Relaxed structures: Fm-3m KCl(100) on Pm-3m BaSnO3(110)

6 cells of KCl(100) on 5 of BaSnO3(110), with [01-3] along [1-1-2]; the film is strained by +4.5% and −1.5% in the plane and −0.1% along its normal. The learned potential PET-MAD placed the film on the substrate, for up to three pairs of terminations. DFT then relaxed up to 6 Å on each side of the interface, with the rest of the substrate held and the rest of the film rigid, and the same atoms of each slab alone.

The interface (35 Ba, 36 Cl, 36 K, 105 O and 35 Sn atoms), relaxed in r2SCAN+rVV10:
247
Lattice="-8.2465 5.8312 0 -4.1233 -11.6624 0 0 0 51.2" pbc="T T F"
O -10.307 -7.192 6.665
O -6.184 -7.192 6.665
O -10.307 -1.361 6.665
O -6.184 -1.361 6.665
O -2.061 -1.361 6.665
Ba -8.245 -5.979 7.673
Ba -4.122 -5.979 7.673
Ba -8.245 -0.147 7.673
Ba -4.122 -0.147 7.673
Ba -8.245 5.684 7.673
O -4.122 -9.041 7.817
O -8.245 -3.21 7.817
O -4.122 -3.21 7.817
O -8.245 2.621 7.817
O -4.122 2.621 7.817
Sn -6.183 -8.688 7.914
Sn -10.307 -2.857 7.914
Sn -6.183 -2.857 7.914
Sn -2.06 -2.857 7.914
Sn -6.183 2.974 7.914
O -10.308 -4.527 9.112
O -6.185 -4.527 9.112
O -2.061 -4.527 9.112
O -6.185 1.304 9.112
O -2.061 1.304 9.112
O -6.188 -7.433 9.485
O -10.312 -1.601 9.485
O -6.188 -1.601 9.485
O -2.065 -1.601 9.485
O -6.188 4.23 9.485
O -4.124 -11.645 10.744
Sn -10.309 -5.837 10.748
O -8.247 -5.814 10.744
Sn -6.185 -5.837 10.748
O -4.124 -5.814 10.744
Sn -10.309 -0.005 10.748
O -8.247 0.017 10.744
Sn -6.185 -0.005 10.748
O -4.124 0.017 10.744
Sn -2.062 -0.005 10.748
Ba -4.126 -8.774 10.794
Ba -8.249 -2.942 10.794
Ba -4.126 -2.942 10.794
Ba -8.249 2.889 10.794
Ba -4.126 2.889 10.794
O -6.185 -7.289 12.217
O -10.308 -4.373 12.217
O -6.185 -4.373 12.217
O -2.062 -4.373 12.217
O -10.308 -1.458 12.217
O -6.185 -1.458 12.217
O -2.062 -1.458 12.217
O -6.185 1.458 12.217
O -2.062 1.458 12.217
O -6.185 4.373 12.217
Sn -6.185 -8.747 13.675
O -4.123 -8.747 13.675
Ba -8.246 -5.831 13.675
Ba -4.123 -5.831 13.675
Sn -10.308 -2.916 13.675
O -8.246 -2.916 13.675
Sn -6.185 -2.916 13.675
O -4.123 -2.916 13.675
Sn -2.062 -2.916 13.675
Ba -8.246 0 13.675
Ba -4.123 0 13.675
Ba 0 0 13.675
O -8.246 2.916 13.675
Sn -6.185 2.916 13.675
O -4.123 2.916 13.675
O -6.185 -7.289 15.132
O -10.308 -4.373 15.132
O -6.185 -4.373 15.132
O -2.062 -4.373 15.132
O -10.308 -1.458 15.132
O -6.185 -1.458 15.132
O -2.062 -1.458 15.132
O -6.185 1.458 15.132
O -2.062 1.458 15.132
O -6.185 4.373 15.132
Ba -4.123 -8.747 16.59
Sn -10.308 -5.831 16.59
O -8.246 -5.831 16.59
Sn -6.185 -5.831 16.59
O -4.123 -5.831 16.59
Sn -2.062 -5.831 16.59
Ba -8.246 -2.916 16.59
Ba -4.123 -2.916 16.59
O -8.246 0 16.59
Sn -6.185 0 16.59
O -4.123 0 16.59
Sn -2.062 0 16.59
O 0 0 16.59
Ba -8.246 2.916 16.59
Ba -4.123 2.916 16.59
O -6.185 -7.289 18.048
O -10.308 -4.373 18.048
O -6.185 -4.373 18.048
O -2.062 -4.373 18.048
O -10.308 -1.458 18.048
O -6.185 -1.458 18.048
O -2.062 -1.458 18.048
O -6.185 1.458 18.048
O -2.062 1.458 18.048
O -6.185 4.373 18.048
Sn -6.185 -8.747 19.506
O -4.123 -8.747 19.506
Ba -8.246 -5.831 19.506
Ba -4.123 -5.831 19.506
Sn -10.308 -2.916 19.506
O -8.246 -2.916 19.506
Sn -6.185 -2.916 19.506
O -4.123 -2.916 19.506
Sn -2.062 -2.916 19.506
Ba -8.246 0 19.506
Ba -4.123 0 19.506
Ba 0 0 19.506
O -8.246 2.916 19.506
Sn -6.185 2.916 19.506
O -4.123 2.916 19.506
O -6.185 -7.289 20.963
O -10.308 -4.373 20.963
O -6.185 -4.373 20.963
O -2.062 -4.373 20.963
O -10.308 -1.458 20.963
O -6.185 -1.458 20.963
O -2.062 -1.458 20.963
O -6.185 1.458 20.963
O -2.062 1.458 20.963
O -6.185 4.373 20.963
Ba -4.118 -8.746 22.412
Sn -2.074 -5.857 22.449
Sn -10.304 -5.82 22.417
O -8.242 -5.779 22.445
Sn -6.176 -5.811 22.443
O -4.128 -5.843 22.381
Ba -4.128 -2.957 22.388
Ba -8.246 -2.929 22.422
Sn -6.174 -0.012 22.43
O -4.117 0.022 22.383
Sn -2.073 -0.003 22.419
Ba -8.25 2.89 22.356
Ba -4.116 2.889 22.367
O -8.249 0.031 22.462
O -0.005 -0.007 22.456
O -6.23 -7.365 23.734
O -10.294 -1.613 23.727
O -6.128 -1.606 23.686
O -6.138 4.273 23.698
O -2.135 -1.542 23.766
O -2.191 -4.518 24.046
O -6.114 1.29 24.029
O -2.052 1.348 24.017
O -10.321 -4.49 24.052
O -6.13 -4.479 24.076
O -8.238 2.626 25.109
Sn -6.221 -8.665 25.242
Sn -6.192 2.935 25.205
O -4.174 -8.918 25.325
O -8.202 -3.119 25.335
Sn -2.031 -2.909 25.255
Sn -6.164 -2.791 25.305
O -4.132 2.65 25.299
Ba -8.332 -5.951 25.411
Sn -10.314 -2.878 25.352
Ba -8.24 5.74 25.366
Ba -8.264 -0.1 25.47
Ba -3.999 -0.108 25.523
O -4.127 -3.162 25.598
Ba -4.173 -5.959 25.675
O -10.305 -1.307 26.505
O -6.098 -1.207 26.484
O -6.31 4.357 26.498
O -6.309 -7.286 26.627
O -1.909 -1.572 26.639
Cl -10.392 -4.417 27.561
K -3.695 -2.816 28.541
Cl -8.865 1.316 28.453
K -7.846 4.189 28.635
Cl -2.885 0.209 28.843
K -5.967 -8.636 28.894
Cl -4.461 -5.858 28.971
K -7.622 -5.567 29.043
K -9.852 -1.541 28.979
K -5.965 0.302 28.981
Cl -6.925 -2.676 29.198
Cl -4.886 3.359 29.236
K -2.733 -0.221 31.948
K -8.939 1.577 31.921
Cl -7.933 4.526 31.927
Cl -5.674 -9 32.019
K -4.691 -6.054 32.039
Cl -3.66 -3.151 31.988
K -8.955 -8.207 32.139
Cl -7.909 -5.293 32.094
K -10.944 -4.286 32.115
K -6.803 -2.382 32.126
Cl -9.935 -1.377 32.081
Cl -5.904 0.56 32.087
K -5.807 -9.086 35.159
Cl -8.899 -8.114 35.159
Cl -4.776 -6.17 35.159
K -7.868 -5.199 35.159
Cl -10.961 -4.227 35.159
K -3.745 -3.255 35.159
Cl -6.837 -2.283 35.159
K -9.93 -1.311 35.159
Cl -2.714 -0.339 35.159
K -5.807 0.633 35.159
Cl -8.899 1.604 35.159
K -7.868 4.52 35.159
Cl -5.807 -9.086 38.276
K -8.899 -8.114 38.276
K -4.776 -6.17 38.276
Cl -7.868 -5.199 38.276
K -10.961 -4.227 38.276
Cl -3.745 -3.255 38.276
K -6.837 -2.283 38.276
Cl -9.93 -1.311 38.276
K -2.714 -0.339 38.276
Cl -5.807 0.633 38.276
K -8.899 1.604 38.276
Cl -7.868 4.52 38.276
K -5.793 -9.079 41.396
Cl -8.904 -8.115 41.394
Cl -4.781 -6.171 41.394
K -7.855 -5.192 41.396
Cl -10.966 -4.228 41.394
K -3.732 -3.248 41.396
Cl -6.843 -2.284 41.394
K -9.917 -1.305 41.396
Cl -2.719 -0.34 41.394
K -5.793 0.639 41.396
Cl -8.904 1.604 41.394
K -7.855 4.527 41.396
Cl -5.805 -9.09 44.509
K -8.897 -8.116 44.489
K -4.773 -6.172 44.489
Cl -7.867 -5.202 44.509
K -10.958 -4.228 44.489
Cl -3.744 -3.259 44.509
K -6.835 -2.285 44.489
Cl -9.929 -1.315 44.509
K -2.712 -0.341 44.489
Cl -5.805 0.629 44.509
K -8.897 1.603 44.489
Cl -7.867 4.516 44.509

The strained slab of Fm-3m KCl(100) alone (36 Cl and 36 K atoms), relaxed in r2SCAN+rVV10:
72
Lattice="-8.2465 5.8312 0 -4.1233 -11.6624 0 0 0 28.8" pbc="T T F"
K -5.815 -9.092 6.641
Cl -8.899 -8.128 6.612
Cl -4.78 -6.181 6.614
K -7.856 -5.22 6.643
Cl -10.964 -4.233 6.616
K -3.742 -3.264 6.646
Cl -6.837 -2.293 6.61
K -9.925 -1.325 6.64
Cl -2.72 -0.347 6.614
K -5.804 0.625 6.642
Cl -8.902 1.595 6.615
K -7.869 4.513 6.636
Cl -5.815 -9.095 9.727
K -8.903 -8.124 9.724
K -4.774 -6.185 9.724
Cl -7.877 -5.208 9.726
K -10.964 -4.239 9.724
Cl -3.752 -3.264 9.724
K -6.84 -2.292 9.718
Cl -9.936 -1.323 9.725
K -2.718 -0.351 9.722
Cl -5.816 0.625 9.727
K -8.895 1.591 9.721
Cl -7.874 4.506 9.724
K -5.815 -9.092 12.839
Cl -8.908 -8.121 12.839
Cl -4.784 -6.177 12.839
K -7.877 -5.205 12.839
Cl -10.969 -4.233 12.839
K -3.754 -3.261 12.839
Cl -6.846 -2.289 12.839
K -9.938 -1.318 12.839
Cl -2.723 -0.346 12.839
K -5.815 0.626 12.839
Cl -8.908 1.598 12.839
K -7.877 4.514 12.839
Cl -5.815 -9.092 15.956
K -8.908 -8.121 15.956
K -4.784 -6.177 15.956
Cl -7.877 -5.205 15.956
K -10.969 -4.233 15.956
Cl -3.754 -3.261 15.956
K -6.846 -2.289 15.956
Cl -9.938 -1.318 15.956
K -2.723 -0.346 15.956
Cl -5.815 0.626 15.956
K -8.908 1.598 15.956
Cl -7.877 4.514 15.956
K -5.802 -9.086 19.076
Cl -8.913 -8.121 19.074
Cl -4.79 -6.178 19.074
K -7.864 -5.198 19.076
Cl -10.975 -4.234 19.074
K -3.741 -3.255 19.076
Cl -6.851 -2.29 19.074
K -9.925 -1.311 19.076
Cl -2.728 -0.346 19.074
K -5.802 0.633 19.076
Cl -8.913 1.597 19.074
K -7.864 4.52 19.076
Cl -5.814 -9.096 22.19
K -8.905 -8.122 22.169
K -4.782 -6.178 22.169
Cl -7.876 -5.209 22.19
K -10.967 -4.235 22.169
Cl -3.752 -3.265 22.19
K -6.844 -2.291 22.169
Cl -9.937 -1.321 22.19
K -2.72 -0.347 22.169
Cl -5.814 0.623 22.19
K -8.905 1.596 22.169
Cl -7.876 4.51 22.19
